Relaxed structures from a DFT study of interstitial O near the interface of amorphous SiO2 on amorphous InGaZnO4 (model 2)

They can include metastable forms and reference structures, such as a clean host or a free molecule. Learned potentials proposed many of the starting structures, and made any amorphous part.

A periodic cell (Ga20In20O151Si35Zn20, charge +2), relaxed in r2SCAN:
246
Lattice="11 0 0 0 11 0 0 0 26.7144" pbc="T T T"
In 8.265 5.54 0.038
O 1.363 6.891 -0.002
In 10.951 9.221 0.041
O 6.877 1.294 0.088
O 3.53 9.051 0.14
Zn 8.862 1.039 0.218
Zn 10.576 3.284 0.518
O 7.154 3.809 0.567
Zn 5.674 0.053 0.792
O 6.796 6.862 0.782
O 6.662 9.423 0.903
O 10.025 7.522 1.075
Ga 2.49 10.505 1.106
O 9.578 10.462 1.087
Zn 2.729 7.602 1.264
Zn 0.255 5.952 1.434
Zn 2.28 2.586 1.64
O 9.383 2.31 1.707
O 3.969 6.237 1.72
O 4.136 0.047 1.811
O 1.378 9.132 1.752
O 0.847 4.064 1.856
O 9.099 5.282 2.017
O 1.529 0.863 2.074
O 9.589 7.886 2.342
Zn 10.484 0.797 2.461
In 8.143 9.534 2.458
In 5.732 6.694 2.599
In 7.952 3.507 2.712
O 1.374 6.728 2.915
O 3.305 3.339 3.027
In 2.91 5.344 3.327
O 6.568 2.167 3.497
O 7.338 7.797 3.501
Ga 4.526 10.25 3.486
O 8.874 0.071 3.626
O 6.865 5.205 3.635
Ga 8.67 6.318 3.566
Ga 1.446 8.497 3.603
O 3.413 8.777 3.667
O 6.356 10.31 3.719
In 0.197 3.673 3.835
Zn 4.729 2.469 3.972
Zn 1.901 0.776 4.143
O 0.214 1.68 4.242
O 9.287 4.038 4.41
O 4.479 6.342 4.441
O 3.817 0.656 4.458
Ga 7.263 0.818 4.561
O 0.808 10.007 4.559
O 9.804 6.904 4.841
O 1.592 4.703 5.124
Zn 10.086 0.187 5.162
Zn 6.847 8.702 5.23
Ga 5.834 5.21 5.292
Ga 3.661 7.804 5.438
O 1.721 7.8 5.501
O 4.599 3.743 5.552
O 8.648 1.385 5.78
O 4.982 9.111 5.894
O 8.269 9.645 6.14
O 6.165 1.02 6.244
Ga 2.826 3.684 6.171
In 0.202 6.368 6.236
O 6.594 6.79 6.206
O 2.473 1.858 6.366
In 9.096 3.338 6.434
O 7.097 4.274 6.386
Ga 1.065 9.501 6.429
In 4.231 0.192 6.513
O 0.019 0.042 6.882
O 3.874 6.805 7.027
Zn 6.169 2.774 7.249
O 2.667 9.92 7.234
O 9.553 5.312 7.282
Ga 7.745 5.855 7.34
Zn 7.883 0.436 7.372
Ga 0.94 1.532 7.415
O 10.939 3.064 7.44
Zn 5.488 7.795 7.505
O 10.868 8.385 7.48
Ga 9.039 8.87 7.599
O 2.845 4.184 7.926
O 7.985 2.329 8.162
O 1.055 6.13 8.233
Ga 2.956 6.034 8.388
O 8.202 7.445 8.392
O 4.412 0.674 8.593
Zn 0.039 4.507 8.775
O 8.37 10.167 8.806
Zn 3.362 2.543 8.859
O 5.381 3.115 8.975
O 5.404 8.829 9.03
O 1.699 1.47 9.098
O 7.184 5.266 9.07
In 3.507 9.764 9.168
Ga 0.649 7.872 9.264
O 2.559 7.803 9.564
O 4.186 5.833 9.8
Ga 8.712 6.181 9.834
Ga 8.576 2.725 9.857
Ga 5.647 4.698 9.93
O 9.96 1.537 10.12
O 0.48 9.624 10.059
Zn 9.795 10.601 10.088
O 9.465 4.395 10.211
O 10.322 7.095 10.261
In 6.994 8.935 10.332
In 5.269 1.346 10.455
Ga 0.684 2.013 10.513
O 3.72 2.716 10.82
O 1.032 3.846 10.788
O 7.318 2.149 11.107
Ga 3.707 7.119 11.147
O 3.486 10.641 11.06
O 7.878 7.128 11.194
O 6.074 10.628 11.322
O 8.696 9.75 11.546
Ga 2.72 3.962 11.646
O 5.9 4.76 11.753
In 1.567 10.147 11.756
Zn 10.552 4.658 11.948
O 5.322 7.901 11.854
O 0.901 1.134 12.092
O 2.984 5.717 12.235
In 9.649 7.974 12.27
O 2.724 8.303 12.287
In 7.57 0.381 12.515
Zn 6.921 3.407 12.678
O 10.815 6.325 12.804
In 6.694 6.422 12.792
In 4.397 9.674 12.771
Zn 1.484 7.084 13.2
O 0.319 9.064 13.308
O 2.593 3.426 13.4
O 6.158 1.874 13.494
O 8.098 4.747 13.507
O 10.353 3.484 13.612
O 9.005 0.756 13.832
O 8.187 7.574 13.843
O 2.442 10.521 13.797
In 0.955 2.108 13.901
O 5.658 10.506 14.168
In 3.467 5.077 14.273
O 5.277 6.231 14.404
Si 1.146 9.873 14.495
Si 9.176 4.115 14.577
Si 5.614 1.017 14.772
O 0.175 0.092 14.99
Si 9.53 0.011 15.138
O 2.178 6.525 15.072
O 4.144 1.521 15.236
O 8.963 9.524 15.305
O 8.299 3.045 15.421
Si 8.182 8.124 15.369
O 4.038 8.253 15.608
O 1.651 2.513 15.73
O 9.85 5.051 15.734
Si 5.306 7.245 15.71
O 6.613 8.15 15.796
O 1.451 8.935 15.762
O 6.603 1.178 16.055
Si 3.172 2.417 16.149
Si 2.535 7.783 16.061
O 3.898 3.983 16.15
O 9.197 0.81 16.49
Si 7.994 1.883 16.499
O 8.902 7.278 16.52
O 5.091 6.228 16.951
Si 9.408 5.858 17.078
Si 4.659 4.75 17.431
O 2.565 7.519 17.636
O 3.175 1.942 17.676
O 5.926 3.899 17.866
O 8.23 5.099 17.887
O 7.999 2.451 18.004
O 10.578 6.154 18.153
O 0.765 0.756 18.404
Si 7.414 3.858 18.513
O 3.63 4.826 18.647
Si 2.028 1.752 18.793
Si 2.585 7.907 19.21
O 9.89 9.74 19.244
O 1.395 3.163 19.26
O 2.991 9.444 19.481
Si 10.862 0.03 19.553
Si 10.865 6.527 19.711
O 1.137 7.512 19.785
O 2.899 1.07 19.981
O 3.655 7.027 20.021
O 7.392 3.885 20.123
Si 3.792 5.433 20.151
O 9.904 1.106 20.324
O 9.694 7.394 20.438
O 0.119 5.128 20.507
Si 2.555 10.597 20.542
Si 9.297 8.957 20.581
O 0.956 10.513 20.648
Si 1.254 3.975 20.651
O 5.247 5.203 20.738
O 7.702 8.997 20.933
O 2.648 4.718 21.033
Si 6.502 4.435 21.359
Si 9.358 0.561 21.757
O 0.965 2.864 21.794
O 9.801 9.954 21.824
O 7.737 0.491 21.862
O 3.184 10.477 22.003
O 5.912 3.214 22.244
O 7.345 5.478 22.235
Si 7.228 9.957 22.179
O 5.638 9.78 22.267
O 9.985 1.498 22.914
Si 4.429 10.546 22.998
Si 0.415 2.221 23.151
O 4.973 1.016 23.38
O 9.588 4.94 23.445
O 8.851 7.375 23.409
Si 8.247 5.867 23.506
Si 5.342 2.563 23.581
O 7.808 9.688 23.69
O 1.333 1.144 23.977
O 3.94 3.228 24.137
O 0.421 3.395 24.265
O 0.939 5.929 24.328
Si 8.857 8.665 24.382
O 3.941 9.851 24.372
Si 10.763 4.831 24.513
O 6.45 2.806 24.758
O 10.292 9.214 24.833
O 7.482 5.636 24.888
O 3.171 7.309 24.853
Si 2.095 6.244 25.414
Si 4.01 8.602 25.374
O 5.572 8.182 25.481
Si 1.139 1.185 25.59
Si 3.441 3.378 25.656
O 8.187 8.221 25.829
O 2.815 4.841 25.879
O 10.683 1.64 26.145
O 10.226 4.852 26.085
O 2.291 2.286 26.21
O 1.506 10.736 26.224
Si 6.305 2.784 26.371
Si 6.752 8.183 26.553
O 4.689 2.988 26.658

A periodic cell (Ga20In20O151Si35Zn20, charge +2), relaxed in r2SCAN:
246
Lattice="11 0 0 0 11 0 0 0 26.7144" pbc="T T T"
In 8.271 5.532 0.036
O 1.371 6.886 -0.002
In 10.96 9.216 0.04
O 6.884 1.287 0.089
O 3.537 9.046 0.14
Zn 8.869 1.032 0.218
Zn 10.582 3.278 0.517
O 7.16 3.801 0.566
Zn 5.681 0.046 0.793
O 6.803 6.855 0.781
O 6.669 9.416 0.903
O 10.035 7.517 1.077
Ga 2.497 10.501 1.107
O 9.585 10.456 1.087
Zn 2.737 7.598 1.264
Zn 0.263 5.946 1.433
Zn 2.286 2.58 1.64
O 9.389 2.304 1.706
O 3.977 6.232 1.72
O 4.143 0.041 1.811
O 1.385 9.127 1.752
O 0.853 4.059 1.856
O 9.104 5.276 2.014
O 1.536 0.858 2.074
O 9.593 7.878 2.34
Zn 10.491 0.792 2.462
In 8.15 9.529 2.459
In 5.74 6.69 2.599
In 7.958 3.501 2.71
O 1.383 6.723 2.914
O 3.312 3.335 3.026
In 2.918 5.339 3.327
O 6.574 2.162 3.496
O 7.348 7.79 3.501
Ga 4.532 10.245 3.486
O 8.881 0.066 3.625
O 6.872 5.2 3.635
Ga 8.676 6.306 3.568
Ga 1.454 8.492 3.604
O 3.421 8.771 3.666
O 6.363 10.305 3.719
In 0.204 3.669 3.835
Zn 4.735 2.464 3.971
Zn 1.908 0.772 4.144
O 0.22 1.676 4.241
O 9.293 4.037 4.408
O 4.487 6.338 4.44
O 3.824 0.651 4.458
Ga 7.271 0.814 4.561
O 0.816 10.002 4.558
O 9.818 6.897 4.834
O 1.599 4.699 5.123
Zn 10.092 0.183 5.162
Zn 6.854 8.698 5.23
Ga 5.841 5.206 5.293
Ga 3.668 7.8 5.438
O 1.729 7.795 5.5
O 4.605 3.739 5.55
O 8.654 1.383 5.778
O 4.989 9.107 5.894
O 8.277 9.641 6.139
O 6.172 1.016 6.244
Ga 2.833 3.679 6.17
In 0.21 6.364 6.236
O 6.602 6.786 6.206
O 2.479 1.853 6.365
In 9.102 3.335 6.433
O 7.103 4.27 6.386
Ga 1.072 9.497 6.429
In 4.238 0.187 6.513
O 0.025 0.038 6.882
O 3.882 6.799 7.026
O 2.674 9.915 7.233
Zn 6.176 2.769 7.25
O 9.559 5.309 7.279
Ga 7.751 5.851 7.341
Zn 7.89 0.433 7.371
Ga 0.946 1.528 7.415
O 10.946 3.061 7.438
Zn 5.495 7.792 7.505
O 10.875 8.381 7.479
Ga 9.046 8.867 7.598
O 2.852 4.18 7.926
O 7.993 2.326 8.162
O 1.062 6.125 8.233
Ga 2.963 6.029 8.388
O 8.209 7.442 8.392
O 4.418 0.67 8.592
Zn 0.047 4.502 8.775
O 8.377 10.164 8.806
Zn 3.369 2.539 8.86
O 5.389 3.111 8.976
O 5.41 8.826 9.03
O 1.706 1.466 9.097
O 7.191 5.263 9.07
In 3.514 9.761 9.168
Ga 0.656 7.868 9.264
O 2.566 7.799 9.563
O 4.194 5.829 9.8
Ga 8.719 6.178 9.834
Ga 8.583 2.721 9.857
Ga 5.654 4.694 9.93
O 9.967 1.533 10.12
O 0.488 9.62 10.058
Zn 9.803 10.597 10.087
O 9.473 4.391 10.21
O 10.329 7.092 10.261
In 7.001 8.931 10.332
In 5.276 1.342 10.455
Ga 0.691 2.008 10.513
O 3.726 2.711 10.82
O 1.039 3.842 10.788
O 7.325 2.145 11.107
Ga 3.714 7.115 11.146
O 3.493 10.637 11.06
O 7.884 7.124 11.194
O 6.081 10.624 11.322
O 8.703 9.746 11.545
Ga 2.727 3.958 11.646
O 5.907 4.756 11.753
In 1.574 10.143 11.755
Zn 10.559 4.654 11.947
O 5.328 7.897 11.853
O 0.908 1.13 12.092
O 2.991 5.713 12.234
In 9.655 7.97 12.27
O 2.73 8.298 12.286
In 7.577 0.377 12.514
Zn 6.928 3.403 12.677
O 10.821 6.321 12.805
In 6.7 6.418 12.791
In 4.404 9.669 12.771
Zn 1.491 7.079 13.199
O 0.325 9.061 13.307
O 2.598 3.423 13.4
O 6.165 1.87 13.493
O 8.104 4.743 13.508
O 10.359 3.48 13.612
O 9.011 0.75 13.833
O 8.193 7.571 13.843
O 2.449 10.516 13.796
In 0.961 2.104 13.901
O 5.664 10.502 14.167
In 3.474 5.073 14.273
O 5.283 6.228 14.404
Si 1.152 9.868 14.494
Si 9.183 4.11 14.577
Si 5.621 1.013 14.771
O 0.182 0.088 14.99
Si 9.536 0.006 15.138
O 2.184 6.52 15.07
O 4.151 1.518 15.235
O 8.971 9.518 15.307
O 8.307 3.041 15.422
Si 8.187 8.12 15.369
O 4.043 8.249 15.608
O 1.658 2.508 15.73
O 9.857 5.047 15.734
Si 5.311 7.242 15.709
O 6.618 8.148 15.794
O 1.456 8.93 15.761
O 6.61 1.173 16.054
Si 3.179 2.413 16.149
Si 2.54 7.778 16.06
O 3.904 3.979 16.15
O 9.203 0.804 16.49
Si 8.001 1.877 16.499
O 8.903 7.271 16.52
O 5.097 6.225 16.951
Si 9.415 5.853 17.078
Si 4.666 4.746 17.43
O 2.568 7.512 17.634
O 3.183 1.937 17.676
O 5.936 3.896 17.862
O 8.242 5.092 17.89
O 8.005 2.444 18.004
O 10.586 6.152 18.151
O 0.773 0.752 18.404
Si 7.421 3.852 18.513
O 3.639 4.82 18.647
Si 2.035 1.747 18.793
Si 2.591 7.902 19.208
O 9.897 9.735 19.243
O 1.403 3.158 19.26
O 2.996 9.439 19.477
Si 10.868 0.025 19.553
Si 10.873 6.522 19.71
O 1.146 7.506 19.787
O 2.906 1.065 19.982
O 3.664 7.023 20.018
O 7.396 3.878 20.122
Si 3.799 5.429 20.15
O 9.91 1.101 20.323
O 9.701 7.389 20.437
O 0.124 5.122 20.505
Si 2.562 10.59 20.541
Si 9.304 8.952 20.581
O 0.963 10.508 20.648
Si 1.26 3.971 20.65
O 5.253 5.199 20.741
O 7.709 8.992 20.933
O 2.654 4.716 21.032
Si 6.509 4.43 21.359
Si 9.365 0.556 21.757
O 0.973 2.859 21.794
O 9.808 9.948 21.824
O 7.744 0.486 21.863
O 3.19 10.466 22.001
O 5.92 3.21 22.245
O 7.354 5.472 22.233
Si 7.235 9.952 22.179
O 5.646 9.775 22.268
O 9.993 1.493 22.913
Si 4.435 10.539 22.996
Si 0.423 2.216 23.15
O 4.975 1.012 23.375
O 9.596 4.935 23.445
O 8.858 7.369 23.408
Si 8.255 5.861 23.505
Si 5.348 2.557 23.581
O 7.815 9.682 23.69
O 1.34 1.139 23.977
O 3.946 3.224 24.137
O 0.429 3.389 24.265
O 0.947 5.924 24.327
Si 8.864 8.659 24.382
O 3.949 9.847 24.373
Si 10.771 4.826 24.513
O 6.456 2.797 24.757
O 10.3 9.208 24.832
O 7.488 5.629 24.886
O 3.179 7.304 24.852
Si 2.102 6.239 25.414
Si 4.018 8.597 25.374
O 5.579 8.177 25.48
Si 1.146 1.18 25.59
Si 3.448 3.373 25.656
O 8.194 8.215 25.829
O 2.822 4.837 25.88
O 10.69 1.634 26.144
O 10.234 4.847 26.084
O 2.297 2.282 26.209
O 1.514 10.731 26.224
Si 6.311 2.776 26.371
Si 6.759 8.177 26.553
O 4.695 2.982 26.658

A periodic cell (Ga20In20O151Si35Zn20), relaxed in r2SCAN:
246
Lattice="11 0 0 0 11 0 0 0 26.7144" pbc="T T T"
In 10.958 9.168 0.048
O 6.91 1.329 0.075
In 8.317 5.634 0.092
O 3.529 9.054 0.103
Zn 8.88 1.047 0.255
Zn 10.544 3.301 0.547
O 7.209 3.856 0.529
O 6.772 6.91 0.758
Zn 5.742 0.159 0.936
O 6.678 9.478 0.888
O 10.009 7.434 0.956
O 9.602 10.451 1.041
Ga 2.493 10.501 1.102
Zn 2.797 7.626 1.292
Zn 0.357 5.992 1.381
O 9.373 2.326 1.746
Zn 2.243 2.576 1.671
O 3.968 6.21 1.719
O 1.405 9.106 1.734
O 4.14 0.015 1.824
O 0.832 4.075 1.853
O 1.519 0.845 2.057
O 9.026 5.299 2.092
O 9.751 7.937 2.319
In 8.175 9.454 2.426
Zn 10.459 0.76 2.484
In 5.759 6.575 2.597
In 7.917 3.522 2.785
O 1.375 6.701 2.934
O 3.307 3.323 3.017
In 2.915 5.322 3.347
O 6.554 2.025 3.389
Ga 8.942 6.54 3.479
O 7.371 7.677 3.48
Ga 4.518 10.205 3.507
O 6.521 4.92 3.574
Ga 1.431 8.472 3.604
O 3.398 8.742 3.646
O 8.877 10.982 3.59
O 6.353 10.215 3.714
In 0.163 3.652 3.831
Zn 4.76 2.464 3.952
Zn 1.895 0.746 4.155
O 0.212 1.658 4.224
O 9.277 4.04 4.444
O 3.813 0.632 4.451
Ga 7.271 0.747 4.532
O 4.435 6.332 4.465
O 0.835 9.985 4.553
O 9.852 7.014 4.926
O 1.565 4.664 5.131
Zn 10.063 0.168 5.172
Zn 6.842 8.634 5.2
Ga 5.771 5.14 5.294
O 1.722 7.773 5.515
Ga 3.646 7.779 5.451
O 4.54 3.682 5.555
O 8.608 1.383 5.719
O 4.967 9.079 5.891
O 8.239 9.614 6.121
O 6.139 0.984 6.236
Ga 2.784 3.621 6.178
O 6.572 6.742 6.181
In 0.213 6.327 6.255
O 2.434 1.796 6.371
In 9.078 3.281 6.442
O 7.062 4.233 6.39
Ga 1.055 9.471 6.423
In 4.214 0.171 6.508
O 10.994 10.988 6.9
O 3.866 6.785 7.055
O 2.655 9.891 7.238
Zn 7.848 0.407 7.333
Zn 6.183 2.719 7.286
O 9.544 5.265 7.295
Ga 7.732 5.812 7.31
Ga 0.915 1.47 7.442
O 10.94 3.02 7.444
Zn 5.497 7.766 7.492
O 10.871 8.355 7.497
Ga 9.037 8.842 7.555
O 2.824 4.142 7.927
O 8.039 2.292 8.161
O 1.053 6.098 8.254
Ga 2.953 5.979 8.39
O 8.196 7.418 8.353
O 4.401 0.634 8.591
Zn 0.006 4.478 8.751
O 8.374 10.128 8.793
Zn 3.325 2.51 8.879
O 5.394 3.074 9.008
O 5.403 8.778 9.038
O 1.663 1.407 9.127
O 7.17 5.26 9.064
In 3.514 9.734 9.158
Ga 0.644 7.846 9.262
O 2.556 7.782 9.585
Ga 8.583 2.713 9.842
O 4.167 5.787 9.816
Ga 8.704 6.175 9.8
Ga 5.643 4.661 9.919
Zn 9.815 10.582 10.038
O 0.48 9.59 10.078
O 9.942 1.516 10.196
O 9.461 4.387 10.211
O 10.315 7.072 10.257
In 7.031 8.952 10.279
In 5.264 1.346 10.428
Ga 0.677 1.992 10.538
O 1.026 3.82 10.826
O 3.68 2.65 10.857
O 7.332 2.156 11.116
Ga 3.688 7.105 11.139
O 3.489 10.603 11.059
O 7.871 7.131 11.17
O 6.09 10.628 11.311
O 8.718 9.744 11.536
Ga 2.725 3.926 11.659
O 5.891 4.749 11.757
In 1.573 10.13 11.758
Zn 10.559 4.686 11.93
O 5.301 7.876 11.861
O 0.907 1.113 12.12
O 2.969 5.698 12.232
In 9.656 7.952 12.241
O 2.714 8.283 12.31
In 7.63 0.402 12.444
Zn 6.912 3.399 12.674
In 4.412 9.661 12.746
In 6.686 6.425 12.761
O 10.774 6.31 12.872
Zn 1.457 7.064 13.178
O 0.306 9.07 13.318
O 2.592 3.431 13.435
O 6.193 1.842 13.497
O 8.077 4.741 13.536
O 10.34 3.464 13.614
O 8.164 7.585 13.832
O 2.444 10.513 13.813
O 8.986 0.735 13.861
In 0.957 2.111 13.906
In 3.474 5.097 14.25
O 5.615 10.476 14.197
O 5.287 6.233 14.413
Si 1.144 9.867 14.495
Si 9.173 4.101 14.575
Si 5.623 0.992 14.762
O 0.173 0.081 15.014
O 2.179 6.513 15.084
O 4.165 1.541 15.227
Si 9.531 10.992 15.151
O 8.975 9.502 15.343
O 8.3 3.038 15.441
Si 8.178 8.113 15.358
O 4.039 8.249 15.625
O 9.864 5.017 15.746
Si 5.311 7.247 15.711
O 1.651 2.485 15.751
O 6.616 8.153 15.816
O 1.449 8.929 15.771
O 6.601 1.153 16.062
Si 3.183 2.427 16.131
O 3.898 3.998 16.148
Si 2.533 7.776 16.054
O 9.195 0.793 16.506
Si 7.99 1.863 16.498
O 8.887 7.244 16.506
O 5.105 6.234 16.962
Si 9.417 5.84 17.07
Si 4.666 4.753 17.423
O 2.564 7.507 17.634
O 3.208 1.967 17.669
O 5.935 3.903 17.86
O 8.258 5.079 17.908
O 7.986 2.429 18.011
O 10.589 6.162 18.144
O 0.791 0.771 18.384
Si 7.419 3.845 18.513
O 3.652 4.828 18.654
Si 2.052 1.769 18.771
Si 2.596 7.909 19.198
O 9.916 9.752 19.221
O 1.413 3.172 19.258
Si 10.886 0.044 19.53
O 3.007 9.448 19.458
Si 10.879 6.533 19.7
O 1.152 7.518 19.787
O 2.922 1.08 19.958
O 3.668 7.036 20.018
O 7.39 3.882 20.124
Si 3.811 5.443 20.152
O 9.931 1.124 20.297
O 9.709 7.408 20.422
O 0.135 5.134 20.498
Si 2.579 10.607 20.516
Si 9.319 8.974 20.562
O 0.98 10.524 20.623
Si 1.271 3.982 20.651
O 5.264 5.226 20.751
O 7.724 9.018 20.907
O 2.663 4.73 21.031
Si 6.511 4.434 21.368
Si 9.377 0.581 21.73
O 7.754 0.511 21.811
O 0.984 2.87 21.792
O 9.826 9.976 21.794
O 3.218 10.49 21.968
O 5.902 3.208 22.227
O 5.664 9.78 22.247
Si 7.252 9.978 22.158
O 7.361 5.453 22.26
O 9.993 1.521 22.887
Si 4.452 10.546 22.98
Si 0.425 2.237 23.157
O 5.015 1.007 23.36
O 9.629 4.997 23.442
O 8.812 7.41 23.376
Si 8.264 5.886 23.525
Si 5.362 2.558 23.581
O 7.852 9.743 23.658
O 1.329 1.157 23.982
O 3.953 3.2 24.131
O 0.425 3.417 24.253
O 0.983 5.936 24.321
O 3.926 9.854 24.331
Si 8.865 8.689 24.372
Si 10.789 4.859 24.526
O 6.481 2.822 24.734
O 3.229 7.303 24.795
O 10.32 9.182 24.811
O 7.537 5.655 24.918
Si 4.021 8.616 25.349
Si 2.158 6.25 25.392
O 5.589 8.236 25.443
Si 1.146 1.192 25.605
Si 3.471 3.368 25.661
O 2.863 4.841 25.848
O 8.167 8.276 25.8
O 10.697 1.676 26.145
O 10.254 4.878 26.091
O 2.317 2.286 26.204
O 1.507 10.737 26.214
Si 6.357 2.825 26.359
Si 6.744 8.24 26.545
O 4.734 3.004 26.642
O 1.458 6.912 26.686

A periodic cell (Ga20In20O151Si35Zn20, charge +1, net moment 1 μB), relaxed in r2SCAN:
246
Lattice="11 0 0 0 11 0 0 0 26.7144" pbc="T T T"
O 1.311 6.981 0.028
In 10.996 9.073 0.077
Zn 8.941 1.051 0.231
O 6.937 1.324 0.184
O 3.5 9.089 0.183
Zn 10.59 3.394 0.53
O 7.178 3.845 0.488
O 6.67 6.856 0.716
O 6.876 9.422 0.966
O 9.75 10.517 1.04
Zn 5.912 0.066 1.151
Ga 2.513 10.557 1.156
Zn 2.704 7.65 1.322
O 9.848 7.756 1.288
Zn 0.045 6.225 1.56
Zn 2.245 2.631 1.662
O 3.938 6.259 1.703
O 9.451 2.35 1.755
O 1.42 9.181 1.836
O 4.194 0.03 1.869
O 0.849 4.183 1.872
O 9.03 5.296 1.958
O 1.578 0.907 2.149
In 8.606 9.165 2.32
Zn 10.527 0.759 2.473
In 7.842 3.406 2.543
In 5.706 6.689 2.578
O 3.32 3.346 3.034
O 1.373 6.765 2.955
In 2.858 5.335 3.269
O 6.538 2.012 3.361
O 7.481 7.617 3.438
Ga 4.496 10.233 3.546
O 6.712 5.05 3.577
Ga 8.458 5.962 3.624
O 8.902 10.846 3.556
Ga 1.436 8.55 3.665
O 3.418 8.744 3.722
In 0.103 3.693 3.761
O 6.322 10.196 3.758
Zn 4.735 2.424 3.973
O 10.213 8.12 3.984
O 0.141 1.733 4.236
Zn 1.901 0.893 4.282
O 9.205 4.267 4.352
O 4.453 6.311 4.42
O 3.844 0.659 4.524
Ga 7.319 0.693 4.45
O 9.968 6.927 4.537
O 0.953 10.102 4.653
Zn 10.072 0.148 5.147
O 1.514 4.706 5.131
Zn 6.883 8.712 5.119
Ga 5.744 5.165 5.309
Ga 3.666 7.772 5.442
O 4.545 3.696 5.546
O 8.636 1.448 5.611
O 1.719 7.783 5.55
O 5.004 9.056 5.926
O 6.616 6.774 6.115
O 8.34 9.583 6.084
O 6.207 0.972 6.234
Ga 2.769 3.655 6.15
O 2.327 1.855 6.275
In 0.367 6.301 6.307
In 9.077 3.339 6.4
O 7.057 4.26 6.373
In 4.314 0.106 6.531
Ga 1.073 9.548 6.487
O 10.95 0.034 6.943
O 9.546 5.417 6.958
O 3.916 6.734 7.013
Zn 7.923 0.443 7.287
Zn 6.213 2.71 7.264
Ga 7.744 5.859 7.289
O 2.693 9.9 7.264
Ga 0.864 1.546 7.42
O 10.907 3.119 7.461
Zn 5.53 7.783 7.466
O 10.893 8.348 7.474
Ga 9.061 8.868 7.59
O 2.814 4.157 7.912
O 8.089 2.322 8.113
O 1.085 6.091 8.314
Ga 3.004 6 8.401
O 8.219 7.424 8.353
O 4.42 0.654 8.586
O 8.381 10.161 8.775
Zn 3.362 2.519 8.85
Zn 0.221 4.408 8.9
O 5.422 3.091 8.978
O 7.239 5.241 9.025
O 5.423 8.782 9.021
O 1.675 1.467 9.072
In 3.54 9.746 9.183
Ga 0.672 7.862 9.277
O 2.591 7.776 9.567
Ga 8.621 2.721 9.812
O 4.233 5.808 9.796
Ga 8.734 6.184 9.811
Ga 5.698 4.669 9.896
O 0.512 9.619 10.039
Zn 9.817 10.584 10.044
O 9.976 1.519 10.159
O 9.51 4.401 10.174
O 10.321 7.115 10.253
In 7.021 8.946 10.302
In 5.306 1.374 10.42
Ga 0.712 1.957 10.531
O 3.697 2.648 10.825
O 1.045 3.811 10.792
O 7.367 2.159 11.087
Ga 3.721 7.096 11.143
O 3.485 10.604 11.07
O 7.874 7.117 11.168
O 6.091 10.639 11.29
O 8.717 9.736 11.523
Ga 2.752 3.914 11.649
O 5.936 4.742 11.724
In 1.574 10.106 11.761
Zn 10.553 4.658 11.949
O 5.323 7.889 11.855
O 0.921 1.097 12.113
O 3.005 5.678 12.215
In 9.653 7.946 12.258
O 2.721 8.261 12.294
In 7.613 0.389 12.456
Zn 6.945 3.393 12.663
O 10.786 6.298 12.845
In 6.692 6.413 12.769
In 4.4 9.655 12.762
Zn 1.469 7.042 13.173
O 0.309 9.057 13.3
O 2.571 3.417 13.41
O 6.178 1.852 13.473
O 8.097 4.738 13.521
O 10.346 3.459 13.61
O 9.002 0.717 13.836
O 8.166 7.572 13.828
O 2.449 10.482 13.811
In 0.948 2.09 13.907
O 5.637 10.486 14.166
In 3.463 5.062 14.261
O 5.276 6.211 14.395
Si 1.143 9.844 14.493
Si 9.178 4.096 14.578
Si 5.618 1 14.748
O 0.175 0.063 14.999
O 2.167 6.489 15.062
Si 9.531 10.975 15.138
O 4.156 1.525 15.225
O 8.973 9.486 15.325
O 8.3 3.02 15.416
Si 8.166 8.101 15.358
O 4.021 8.224 15.606
O 1.643 2.47 15.741
Si 5.297 7.226 15.699
O 9.853 5.011 15.754
O 6.596 8.143 15.785
O 1.431 8.897 15.759
O 6.603 1.148 16.037
Si 2.518 7.746 16.046
Si 3.169 2.398 16.144
O 3.877 3.972 16.148
O 9.195 0.78 16.486
Si 7.992 1.851 16.483
O 8.857 7.227 16.508
O 5.095 6.208 16.944
Si 9.391 5.827 17.084
Si 4.653 4.731 17.42
O 2.543 7.464 17.619
O 3.173 1.929 17.677
O 5.919 3.867 17.832
O 8.228 5.058 17.907
O 7.987 2.41 17.993
O 10.55 6.156 18.163
O 0.742 0.764 18.411
Si 7.396 3.812 18.503
O 3.64 4.811 18.647
Si 2.02 1.746 18.792
Si 2.57 7.888 19.182
O 1.401 3.16 19.268
O 9.852 9.755 19.265
O 2.971 9.432 19.413
Si 10.845 0.032 19.564
Si 10.851 6.527 19.719
O 1.129 7.505 19.777
O 2.887 1.049 19.975
O 3.649 7.026 20.003
O 7.343 3.813 20.109
Si 3.793 5.433 20.145
O 9.913 1.115 20.358
O 0.117 5.124 20.508
O 9.69 7.405 20.451
Si 2.549 10.562 20.506
Si 9.288 8.968 20.615
O 0.951 10.479 20.625
Si 1.256 3.973 20.66
O 5.25 5.215 20.733
O 2.649 4.724 21.03
O 7.698 9.015 20.99
Si 6.494 4.419 21.348
Si 9.376 0.571 21.798
O 0.981 2.86 21.803
O 9.816 9.963 21.848
O 7.754 0.505 21.917
O 3.194 10.384 21.948
O 7.399 5.457 22.159
Si 7.241 9.973 22.248
O 5.885 3.242 22.271
O 5.654 9.801 22.362
O 10.012 1.513 22.944
Si 4.381 10.545 23.003
Si 0.441 2.246 23.183
O 4.835 1.059 23.31
O 9.649 4.98 23.39
O 8.828 7.378 23.362
Si 8.27 5.851 23.451
Si 5.291 2.568 23.59
O 7.852 9.701 23.741
O 1.352 1.176 24.022
O 3.937 3.295 24.181
O 0.462 3.45 24.259
O 0.967 5.98 24.357
Si 8.877 8.624 24.393
O 3.844 9.883 24.372
Si 10.785 4.88 24.503
O 6.427 2.688 24.755
O 7.485 5.559 24.807
O 3.207 7.33 24.934
O 10.313 9.134 24.859
Si 3.991 8.675 25.42
Si 2.088 6.297 25.481
O 5.582 8.382 25.506
Si 1.152 1.213 25.641
Si 3.446 3.43 25.708
O 8.165 8.095 25.792
O 2.795 4.885 25.95
O 10.196 4.905 26.048
O 10.706 1.74 26.156
O 2.306 2.326 26.249
O 1.502 10.773 26.284
Si 6.316 2.76 26.368
Si 6.758 8.236 26.573
O 4.713 3.029 26.678
In 8.254 5.657 26.689
